Relaxed structures from a DFT study of an O vacancy near the interface of amorphous HfO2 on amorphous InGaZn4O7

They can include metastable forms and reference structures, such as a clean host or a free molecule. Learned potentials proposed many of the starting structures, and made any amorphous part.

A periodic cell (Ga11Hf40In11O156Zn44, charge +1, net moment 1 μB), relaxed in r2SCAN:
262
Lattice="11 0 0 0 11 0 0 0 26.5684" pbc="T T T"
O 4.409 8.595 0.105
O 10.948 7.109 0.547
O 2.965 6.453 0.639
In 1.474 2.525 0.85
O 6.768 8.97 0.928
O 9.718 9.49 0.879
Zn 7.33 7.11 1.116
Zn 0.138 10.798 1.054
O 6.167 5.55 1.307
O 1.891 9.979 1.326
Zn 2.878 8.364 1.42
Zn 5.88 1.8 1.46
O 1.281 4.486 1.475
O 5.17 10.979 1.509
In 7.986 10.513 1.591
O 10.843 1.581 2.013
Zn 4.416 5.996 1.98
Zn 3.319 0.06 2.13
Zn 10.155 7.912 2.184
O 7.784 1.454 2.281
O 2.612 1.852 2.479
Zn 5.527 9.153 2.519
O 5.356 3.263 2.578
O 8.872 4.135 2.676
Zn 6.897 4.367 2.706
Ga 9.279 2.372 2.764
O 8.405 7.261 2.787
O 4.225 7.803 2.861
Zn 1.447 5.183 3.228
O 3.429 5.428 3.619
O 7.03 9.972 3.589
Zn 0.959 1.843 3.712
O 0.086 6.517 3.65
In 3.709 3.215 3.761
O 10.233 9.182 3.918
O 3.974 10.567 3.989
In 9.014 5.712 4.129
Zn 5.765 0.227 4.416
O 1.686 3.53 4.443
Zn 8.178 8.68 4.439
O 9.926 1.884 4.505
O 7.056 4.888 4.631
Ga 3.603 7.062 4.595
O 2.167 8.361 4.565
Zn 10.095 10.95 4.715
Ga 0.379 7.961 4.774
O 5.013 2.053 5.042
O 1.252 0.305 5.077
Ga 2.719 10.039 5.159
Zn 6.343 3.366 5.49
O 8.232 7.208 5.679
O 5.013 7.395 5.74
Zn 1.007 4.691 5.92
O 10.009 4.965 5.874
Zn 9.522 3.067 6.096
Zn 6.49 6.146 6.105
O 8.857 10.427 6.12
O 2.335 6.098 6.269
O 5.974 10.841 6.433
Ga 1.161 1.355 6.625
O 0.059 7.938 6.582
Zn 4.659 1.327 6.792
O 7.733 2.437 6.758
Zn 5.319 8.982 6.8
O 0.413 2.985 6.924
O 5.312 4.502 6.889
O 3.256 9.508 6.89
Ga 7.654 0.525 6.965
In 9.413 6.573 7.333
Zn 10.146 9.561 7.335
O 2.829 1.151 7.404
Zn 3.674 5.314 7.456
Zn 1.951 7.665 7.541
O 0.122 0.256 7.698
O 7.561 5.582 8.018
In 6.562 3.687 8.435
Ga 2.607 10.476 8.45
O 5.192 2.044 8.549
O 6.269 8.373 8.485
Zn 0.571 3.873 8.706
O 10.642 5.574 8.74
O 9.357 8.406 8.743
O 7.668 0.304 8.794
O 2.538 4.15 8.889
O 3.449 6.908 8.851
O 1.472 9.066 8.882
Zn 3.278 2.376 9.178
Ga 0.159 0.922 9.417
Zn 4.52 8.38 9.528
Zn 5.718 0.542 9.623
O 4.13 10.289 9.646
In 6.657 6.521 9.676
O 1.972 0.818 9.815
O 10.577 2.586 9.797
In 7.692 9.383 9.825
O 5.293 4.933 10.084
In 10.897 8.904 10.265
In 3.216 5.505 10.417
O 10.087 10.845 10.401
Zn 8.197 1.378 10.483
O 7.307 3.134 10.458
Ga 10.231 5.893 10.471
O 8.377 6.129 10.911
O 5.862 8.122 11.031
O 3.982 2.148 11.092
O 0.484 7.096 11.103
O 6.821 10.98 11.149
Zn 5.523 3.387 11.381
In 3.21 0.072 11.463
O 8.899 8.846 11.511
Zn 8.369 4.269 11.661
O 10.372 4.523 11.722
Zn 10.721 2.592 11.752
O 1.624 9.773 11.957
O 2.199 4.639 12.117
O 3.665 6.81 12.145
Zn 2.025 7.915 12.154
Zn 9.377 10.598 12.249
O 9.075 1.568 12.33
Zn 2.587 2.76 12.259
Zn 8.347 7.355 12.576
Ga 5.166 7.725 12.699
O 1.02 1.728 12.901
Zn 6.331 10.874 13.013
Zn 0.487 5.453 13.083
O 4.375 0.211 13.215
O 5.142 4.026 13.212
Zn 3.499 5.132 13.547
O 6.625 6.916 13.476
O 8.238 4.103 13.603
Zn 1.021 10.765 13.681
O 1.377 7.122 13.789
O 6.635 1.688 13.88
Ga 8.371 2.281 13.936
O 9.593 6.609 13.906
O 10.197 9.927 13.873
Zn 6.532 5.002 14.072
O 3.032 2.787 14.234
O 7.169 9.588 14.248
Zn 10.732 8.099 14.371
O 4.548 8.267 14.457
O 10.973 4.195 14.629
Hf 4.917 2.283 14.733
O 2.195 9.679 14.901
Zn 4.09 10.229 14.886
Hf 1.171 2.596 14.951
O 9.402 1.493 15.239
Hf 9.327 5.186 15.364
O 3.119 5.684 15.375
Hf 2.548 7.652 15.416
Hf 8.761 10.307 15.376
Hf 6.578 7.827 15.527
O 0.997 0.783 15.567
O 7.328 5.869 15.682
O 5.157 3.76 16.029
O 4.738 0.733 16.055
O 8.47 8.328 16.114
O 8.219 3.694 16.239
O 0.681 7.847 16.185
O 7.53 0.462 16.508
O 10.283 9.92 16.603
O 1.913 3.267 16.719
O 5.362 6.608 16.937
O 5.819 9.139 16.904
Hf 1.332 10.249 16.887
Hf 3.402 4.643 17.144
O 9.835 5.988 17.131
O 2.955 8.786 17.137
Hf 8.746 2.018 17.287
Hf 6.665 4.712 17.419
Hf 10.138 7.985 17.515
Hf 5.871 0.098 17.68
O 1.998 0.682 18.054
O 10.282 3.481 18.076
Hf 4.496 7.93 18.174
O 10.229 0.98 18.269
O 2.973 6.262 18.263
O 7.286 2.917 18.381
Hf 0.952 2.29 18.492
O 4.916 4.294 18.485
O 7.713 5.835 18.75
O 0.382 9.355 18.655
O 8.758 8.678 18.9
O 7.573 0.381 18.957
O 4.806 9.873 18.967
O 2.355 3.825 19.127
O 5.101 1.493 19.176
Hf 9.608 5.104 19.195
O 0.256 6.804 19.265
Hf 9.394 10.603 19.591
O 5.653 7.412 19.813
Hf 4.212 3.229 20.081
Hf 1.841 5.668 20.08
Hf 7.684 7.686 20.3
Hf 7.257 2.023 20.376
O 8.698 3.662 20.419
Hf 1.112 8.794 20.408
O 0.705 1.988 20.485
O 2.768 7.556 20.595
O 2.43 10.32 20.573
Hf 4.388 10.977 20.553
O 0.009 4.653 20.708
O 9.046 1.15 20.837
O 9.014 6.406 20.937
O 5.906 3.442 21.094
O 10.912 10.357 21.059
O 3.379 1.675 21.192
O 3.544 4.953 21.177
O 8.382 9.524 21.265
O 6.201 0.51 21.397
Hf 10.109 2.757 21.551
Hf 4.71 7.389 21.667
Hf 1.624 0.724 21.876
O 4.729 9.452 21.884
O 6.731 7.995 22.149
O 10.984 7.988 22.052
O 1.41 5.932 22.305
Hf 10.211 5.913 22.508
O 7.801 2.516 22.644
O 5.754 5.889 22.602
Hf 6.613 10.045 22.721
O 10.858 1.159 22.93
O 1.71 3.2 22.914
Hf 9.919 9.868 22.862
Hf 6.538 4.077 22.988
O 1.646 9.72 23.023
Hf 2.924 4.637 23.131
O 10.302 3.955 23.189
O 8.277 5.488 23.446
O 3.587 7.3 23.354
Hf 1.558 7.7 23.471
O 8.307 10.889 23.541
O 4.618 3.481 23.621
O 2.372 0.977 23.816
O 8.866 8.257 23.764
Hf 7.122 7.086 24.098
O 5.741 0.588 24.206
Hf 0.542 2.448 24.504
O 10.956 6.719 24.468
O 6.085 8.895 24.493
Hf 7.754 1.498 24.649
O 2.447 5.674 24.828
O 10.786 9.687 24.756
Hf 4.079 1.881 24.861
Zn 9.148 4.13 24.902
O 7.196 3.573 24.97
O 9.551 2.09 25.084
Hf 1.862 10.415 25.063
O 5.614 6.09 25.222
O 2.144 8.383 25.295
Hf 3.923 7.132 25.464
O 2.411 2.923 25.576
O 10.994 4.102 25.728
Hf 9.855 8.107 25.656
O 3.693 0.027 25.767
O 8.181 7.029 25.912
O 0.819 0.897 26.051
Hf 5.578 10.172 26.067
O 7.315 0.355 26.29
Zn 5.928 4.393 26.277
O 5.138 2.59 26.374
Hf 1.098 5.644 26.404

A periodic cell (Ga11Hf40In11O156Zn44, charge +2), relaxed in r2SCAN:
262
Lattice="11 0 0 0 11 0 0 0 26.5684" pbc="T T T"
O 4.421 8.616 0.101
O 2.974 6.478 0.636
O 10.959 7.129 0.554
In 1.483 2.544 0.851
O 6.788 8.995 0.914
O 9.729 9.51 0.886
Zn 0.156 10.813 1.049
Zn 7.332 7.13 1.109
O 6.174 5.566 1.312
Zn 2.874 8.388 1.38
O 1.885 9.993 1.407
O 5.173 0.001 1.513
Zn 5.88 1.824 1.459
O 1.304 4.506 1.485
In 7.999 10.545 1.575
O 10.85 1.602 2.017
Zn 4.412 6.002 1.959
Zn 3.327 0.079 2.15
Zn 10.166 7.933 2.186
O 7.785 1.476 2.285
O 2.616 1.873 2.49
Zn 5.547 9.191 2.487
O 5.357 3.282 2.597
O 8.873 4.15 2.687
Zn 6.901 4.385 2.706
Ga 9.286 2.388 2.76
O 8.413 7.274 2.79
O 4.257 7.834 2.827
Zn 1.456 5.202 3.241
O 3.435 5.471 3.639
O 7.046 9.992 3.588
Zn 0.964 1.858 3.714
O 0.089 6.523 3.672
In 3.706 3.236 3.766
O 10.242 9.187 3.937
O 3.984 10.571 4.006
In 9.015 5.724 4.133
Zn 5.772 0.234 4.418
Zn 8.176 8.67 4.408
O 9.927 1.893 4.505
O 1.692 3.544 4.461
Ga 3.673 7.142 4.519
O 7.051 4.902 4.64
O 2.188 8.359 4.607
Zn 10.089 10.959 4.706
Ga 0.392 7.964 4.79
O 1.261 0.319 5.086
O 5.006 2.063 5.053
Ga 2.724 10.056 5.175
Zn 6.328 3.382 5.484
O 8.22 7.223 5.685
O 5.009 7.414 5.752
Zn 0.971 4.677 5.942
O 9.979 4.963 5.885
Zn 9.502 3.065 6.092
Zn 6.484 6.158 6.106
O 8.873 10.482 6.144
O 2.242 6.058 6.394
O 5.98 10.855 6.44
Ga 1.16 1.359 6.634
O 0.034 7.95 6.591
Zn 4.649 1.324 6.795
O 7.714 2.46 6.774
Zn 5.315 9.004 6.811
O 0.381 2.969 6.942
O 5.304 4.515 6.899
O 3.284 9.562 6.904
Ga 7.647 0.55 6.98
In 9.4 6.579 7.334
Zn 10.129 9.569 7.335
O 2.825 1.187 7.427
Zn 3.661 5.309 7.455
Zn 1.895 7.608 7.599
O 0.18 0.218 7.722
O 7.545 5.596 8.033
In 6.547 3.7 8.443
O 6.272 8.385 8.497
Ga 2.587 10.478 8.453
O 5.195 2.049 8.551
Zn 0.565 3.88 8.716
O 10.627 5.579 8.741
O 9.349 8.412 8.749
O 7.665 0.318 8.804
O 2.528 4.145 8.925
O 3.477 6.903 8.876
O 1.494 9.035 8.906
Zn 3.275 2.374 9.182
Ga 0.154 0.923 9.427
Zn 4.512 8.396 9.537
Zn 5.703 0.558 9.645
In 6.646 6.534 9.685
O 4.121 10.296 9.658
O 1.964 0.81 9.828
O 10.573 2.584 9.8
In 7.697 9.4 9.828
O 5.302 4.935 10.092
In 10.899 8.909 10.272
In 3.225 5.506 10.429
O 10.076 10.842 10.398
Zn 8.19 1.38 10.493
O 7.303 3.137 10.452
Ga 10.217 5.899 10.472
O 8.363 6.132 10.91
O 5.863 8.113 11.033
O 3.99 2.143 11.091
O 0.47 7.098 11.103
O 6.813 10.976 11.148
Zn 5.527 3.385 11.394
In 3.181 0.071 11.467
O 8.891 8.847 11.508
Zn 8.362 4.272 11.664
O 10.367 4.524 11.713
Zn 10.717 2.594 11.76
O 1.599 9.765 11.946
O 2.206 4.641 12.112
O 3.656 6.828 12.13
Zn 2.008 7.914 12.17
O 9.069 1.566 12.327
Zn 2.595 2.762 12.258
Zn 9.376 10.596 12.257
Zn 8.347 7.362 12.586
Ga 5.166 7.714 12.704
O 1.031 1.722 12.883
Zn 6.327 10.869 13.018
Zn 0.47 5.455 13.087
O 4.367 0.154 13.183
O 5.134 4.042 13.206
O 6.627 6.911 13.473
O 8.225 4.096 13.593
Zn 3.487 5.134 13.554
Zn 1.012 10.759 13.69
O 1.375 7.108 13.794
O 6.617 1.694 13.854
Ga 8.36 2.277 13.941
O 9.597 6.599 13.897
O 10.194 9.916 13.871
Zn 6.527 5.001 14.085
O 3.037 2.777 14.226
O 7.178 9.588 14.236
Zn 10.729 8.089 14.389
O 4.551 8.264 14.447
O 10.967 4.182 14.612
Hf 4.919 2.298 14.745
O 2.19 9.666 14.889
Zn 4.082 10.224 14.886
Hf 1.174 2.594 14.951
O 9.402 1.487 15.23
Hf 9.324 5.178 15.365
O 3.12 5.683 15.371
Hf 2.546 7.65 15.428
Hf 8.763 10.305 15.381
Hf 6.579 7.831 15.529
O 1.001 0.776 15.551
O 7.331 5.871 15.68
O 4.732 0.733 16.039
O 5.162 3.773 16.027
O 8.471 8.329 16.111
O 8.212 3.686 16.225
O 0.682 7.837 16.189
O 7.522 0.471 16.492
O 10.289 9.915 16.603
O 1.911 3.27 16.709
O 5.365 6.623 16.932
O 5.818 9.152 16.895
Hf 1.336 10.254 16.891
O 9.83 5.987 17.12
O 2.962 8.806 17.129
Hf 3.397 4.653 17.151
Hf 8.74 2.018 17.293
Hf 6.67 4.726 17.423
Hf 10.143 7.98 17.525
Hf 5.869 0.111 17.674
O 1.997 0.696 18.046
O 10.277 3.486 18.075
O 2.967 6.284 18.246
Hf 4.501 7.944 18.173
O 10.235 0.984 18.26
O 7.295 2.943 18.385
Hf 0.949 2.302 18.49
O 4.917 4.312 18.48
O 7.718 5.856 18.747
O 0.399 9.35 18.656
O 7.584 0.413 18.938
O 8.761 8.695 18.897
O 4.814 9.887 18.965
O 2.355 3.846 19.114
O 5.105 1.51 19.167
Hf 9.611 5.115 19.195
O 0.237 6.79 19.242
Hf 9.395 10.618 19.592
O 5.654 7.425 19.81
Hf 4.214 3.249 20.081
Hf 1.835 5.684 20.077
Hf 7.687 7.7 20.296
Hf 7.261 2.044 20.375
O 8.698 3.681 20.427
Hf 1.127 8.827 20.419
O 0.704 2.009 20.483
Hf 4.396 10.998 20.548
O 2.77 7.571 20.584
O 2.436 10.349 20.569
O 0.01 4.667 20.715
O 9.048 1.168 20.834
O 9.016 6.422 20.937
O 5.908 3.461 21.092
O 10.914 10.381 21.056
O 3.384 1.698 21.185
O 3.539 4.966 21.173
O 8.383 9.543 21.262
O 6.208 0.528 21.392
Hf 10.109 2.775 21.556
Hf 4.713 7.408 21.664
Hf 1.629 0.753 21.872
O 4.734 9.471 21.878
O 6.735 8.011 22.145
O 10.987 8.005 22.052
O 1.412 5.952 22.304
Hf 10.212 5.929 22.505
O 7.805 2.534 22.645
O 5.751 5.908 22.606
Hf 6.617 10.06 22.714
O 10.864 1.176 22.934
O 1.709 3.218 22.912
Hf 9.922 9.887 22.859
Hf 6.54 4.096 22.986
O 1.649 9.737 23.009
Hf 2.924 4.654 23.129
O 10.305 3.972 23.198
O 3.586 7.324 23.349
O 8.279 5.505 23.445
Hf 1.556 7.716 23.474
O 8.309 10.905 23.54
O 4.619 3.501 23.623
O 2.39 1 23.804
O 8.871 8.275 23.766
Hf 7.129 7.104 24.095
O 5.741 0.609 24.21
Hf 0.542 2.473 24.505
O 10.96 6.735 24.475
O 6.085 8.913 24.488
Hf 7.761 1.52 24.642
O 2.451 5.7 24.827
O 10.794 9.701 24.751
Hf 4.083 1.903 24.864
Zn 9.148 4.152 24.907
O 7.197 3.591 24.968
Hf 1.865 10.44 25.035
O 9.555 2.108 25.089
O 5.622 6.112 25.226
O 2.154 8.414 25.296
Hf 3.933 7.156 25.451
O 2.409 2.946 25.574
O 10.994 4.12 25.742
Hf 9.862 8.123 25.655
O 3.689 0.046 25.772
O 8.191 7.042 25.912
O 0.831 0.911 26.053
Hf 5.581 10.197 26.055
O 7.311 0.386 26.289
Zn 5.932 4.414 26.271
O 5.132 2.619 26.385
Hf 1.105 5.66 26.406

A periodic cell (Ga11Hf40In11O156Zn44, charge +2), relaxed in r2SCAN:
262
Lattice="11 0 0 0 11 0 0 0 26.5684" pbc="T T T"
O 4.396 8.588 0.162
O 10.958 7.093 0.543
O 2.963 6.452 0.667
In 1.484 2.484 0.857
O 6.776 8.945 0.938
O 9.728 9.468 0.88
Zn 7.329 7.08 1.097
Zn 0.175 10.752 1.059
O 6.168 5.52 1.322
Zn 5.894 1.77 1.462
O 1.292 4.449 1.485
Zn 2.866 8.331 1.473
O 1.865 9.926 1.532
O 5.171 10.952 1.535
In 7.997 10.491 1.58
O 10.86 1.544 2.033
Zn 4.423 5.987 1.996
Zn 3.334 0.022 2.178
Zn 10.165 7.893 2.167
O 7.801 1.416 2.297
O 2.632 1.822 2.485
Zn 5.528 9.116 2.511
O 5.406 3.205 2.637
O 8.901 4.098 2.658
Zn 6.929 4.335 2.686
Ga 9.297 2.333 2.769
O 8.423 7.213 2.772
O 4.245 7.764 2.926
Zn 1.472 5.147 3.229
O 3.448 5.379 3.633
O 7.035 9.936 3.606
Zn 0.975 1.781 3.708
O 0.107 6.491 3.656
In 3.726 3.164 3.761
O 10.202 9.162 3.948
O 3.985 10.546 4.048
In 9.054 5.664 4.102
Zn 8.169 8.602 4.376
Zn 5.785 0.147 4.469
O 9.91 1.851 4.53
O 1.706 3.468 4.454
O 7.108 4.819 4.634
Ga 3.585 7.008 4.64
O 2.167 8.335 4.586
Ga 0.378 7.95 4.768
Zn 10.023 10.922 4.754
O 1.232 0.268 5.085
O 5.046 1.975 5.061
Ga 2.698 10.015 5.172
Zn 6.345 3.31 5.444
O 8.246 7.174 5.651
O 5 7.327 5.822
Zn 1.023 4.651 5.897
O 10.024 4.921 5.861
Zn 9.515 3.025 6.117
Zn 6.517 6.093 6.06
O 2.343 6.075 6.217
O 8.837 10.415 6.217
O 5.944 10.731 6.545
Ga 1.145 1.349 6.606
O 0.067 7.93 6.586
Zn 4.644 1.272 6.797
O 7.732 2.34 6.829
O 0.418 2.98 6.943
O 5.32 4.46 6.864
Zn 5.2 8.912 6.881
O 3.212 9.48 6.918
Ga 7.61 0.435 7.094
In 9.45 6.553 7.281
O 2.811 1.134 7.378
Zn 3.701 5.332 7.423
Zn 10.169 9.544 7.364
Zn 1.946 7.65 7.549
O 0.095 0.276 7.697
O 7.616 5.512 7.885
In 6.58 3.602 8.364
O 5.157 2.033 8.528
Ga 2.558 10.491 8.465
Zn 0.602 3.942 8.695
O 10.685 5.647 8.724
O 3.443 6.897 8.762
O 6.152 8.214 8.817
O 9.324 8.402 8.766
O 2.555 4.198 8.884
O 1.43 9.074 8.886
O 7.528 0.18 8.965
Zn 3.245 2.405 9.133
Ga 0.139 1.01 9.39
In 6.73 6.329 9.555
Zn 5.614 0.509 9.652
O 4.057 10.301 9.664
O 1.936 0.845 9.777
O 10.606 2.679 9.789
Zn 4.366 8.372 9.76
In 7.666 9.279 9.906
O 5.341 4.909 10.116
O 7.504 3.332 10.278
In 10.869 9.018 10.269
In 3.335 5.541 10.395
Ga 10.268 6.016 10.441
O 10.046 10.953 10.374
Zn 8.155 1.492 10.507
O 8.393 6.27 10.872
O 3.808 2.269 11.067
O 0.453 7.237 11.124
O 6.384 1.08 11.32
Zn 5.664 3.01 11.414
In 3.191 0.226 11.493
O 3.863 7.455 11.519
O 6.01 9.268 11.516
Zn 8.43 4.378 11.62
O 8.916 8.984 11.551
Zn 10.696 2.697 11.737
O 10.456 4.653 11.69
O 1.613 9.931 11.979
Zn 2.067 8.054 12.067
Zn 2.499 2.956 12.246
O 2.406 4.91 12.184
O 9.078 1.656 12.324
Zn 9.493 10.737 12.267
Zn 8.353 7.478 12.605
Ga 5.231 8.071 12.667
O 0.999 1.87 12.895
Zn 6.283 10.894 12.889
Zn 0.551 5.584 13.072
O 5.229 3.922 13.169
O 4.306 0.404 13.31
O 6.573 6.976 13.32
O 8.27 4.164 13.533
O 1.492 7.234 13.699
Zn 1.053 10.839 13.727
Zn 3.599 4.877 13.785
Zn 6.539 5.066 13.939
O 9.626 6.708 13.867
O 10.223 9.99 13.868
Ga 8.375 2.352 13.951
O 6.697 1.664 14.068
O 3 2.925 14.24
Zn 10.809 8.171 14.336
O 7.158 9.633 14.251
O 4.539 8.323 14.429
O 10.991 4.312 14.595
Hf 4.915 2.229 14.723
O 2.201 9.711 14.928
Zn 4.085 10.277 14.918
Hf 1.128 2.668 14.964
O 9.465 1.574 15.222
Hf 9.322 5.275 15.326
O 3.116 5.72 15.419
Hf 2.564 7.683 15.415
Hf 8.762 10.322 15.373
O 1.047 0.829 15.548
Hf 6.574 7.876 15.502
O 7.297 5.91 15.572
O 5.096 3.771 16.008
O 4.739 0.744 16.106
O 0.686 7.779 16.132
O 8.47 8.357 16.099
O 8.23 3.757 16.181
O 7.607 0.461 16.563
O 10.335 9.913 16.555
O 1.873 3.31 16.732
O 5.378 6.625 16.924
O 5.832 9.149 16.902
Hf 1.362 10.293 16.899
O 9.807 6.017 17.116
O 2.961 8.802 17.141
Hf 8.791 2.086 17.232
Hf 3.388 4.649 17.183
Hf 6.643 4.713 17.355
Hf 10.167 8.001 17.499
Hf 5.899 0.103 17.703
O 1.997 0.736 18.061
O 10.276 3.508 18.052
Hf 4.508 7.934 18.174
O 10.211 0.992 18.262
O 7.272 2.874 18.306
O 2.997 6.283 18.301
Hf 0.933 2.322 18.514
O 4.922 4.287 18.482
O 0.42 9.356 18.628
O 7.687 5.797 18.703
O 8.784 8.668 18.895
O 7.519 0.303 19.027
O 4.801 9.884 18.965
O 2.346 3.845 19.141
O 5.122 1.504 19.202
Hf 9.575 5.122 19.185
O 0.254 6.807 19.253
Hf 9.374 10.612 19.582
O 5.653 7.425 19.82
Hf 4.212 3.246 20.092
Hf 1.823 5.682 20.104
Hf 7.231 2.006 20.339
Hf 7.679 7.721 20.312
O 8.673 3.642 20.37
Hf 1.107 8.811 20.408
O 0.661 2.016 20.499
O 2.743 7.565 20.637
O 2.417 10.342 20.554
Hf 4.38 10.984 20.555
O 10.966 4.674 20.725
O 9.014 1.139 20.838
O 8.978 6.403 20.925
O 10.894 10.362 21.047
O 5.911 3.436 21.101
O 3.357 1.692 21.169
O 3.556 4.975 21.184
O 8.375 9.517 21.267
O 6.175 0.529 21.436
Hf 10.041 2.757 21.57
Hf 4.703 7.381 21.674
Hf 1.605 0.744 21.853
O 4.707 9.451 21.886
O 10.967 7.979 22.043
O 6.713 8.005 22.166
O 1.405 5.923 22.311
Hf 10.204 5.91 22.492
O 7.851 2.535 22.649
O 5.757 5.885 22.625
Hf 6.572 10.056 22.748
Hf 9.899 9.862 22.85
O 10.854 1.159 22.939
O 1.727 3.221 22.943
Hf 6.548 4.069 22.986
O 1.635 9.713 22.982
Hf 2.946 4.654 23.145
O 10.303 3.952 23.202
O 8.274 5.482 23.445
O 3.58 7.267 23.359
Hf 1.552 7.697 23.455
O 8.29 10.882 23.547
O 4.625 3.473 23.635
O 2.395 0.976 23.782
O 8.851 8.252 23.768
Hf 7.109 7.077 24.098
O 5.73 0.575 24.226
Hf 0.54 2.46 24.502
O 10.963 6.716 24.461
O 6.042 8.877 24.517
Hf 7.762 1.492 24.664
O 10.789 9.669 24.736
Hf 4.075 1.875 24.87
Zn 9.141 4.132 24.905
O 2.459 5.664 24.859
O 7.19 3.561 24.973
Hf 1.853 10.419 24.995
O 9.551 2.08 25.102
O 5.606 6.095 25.248
O 2.164 8.405 25.273
Hf 3.916 7.144 25.481
O 2.401 2.902 25.588
Hf 9.86 8.088 25.64
O 10.985 4.096 25.738
O 3.668 0.013 25.778
O 8.189 7.005 25.907
O 0.83 0.862 26.057
Hf 5.555 10.162 26.086
O 7.296 0.35 26.304
Zn 5.912 4.383 26.268
O 5.126 2.58 26.399
Hf 1.104 5.617 26.418
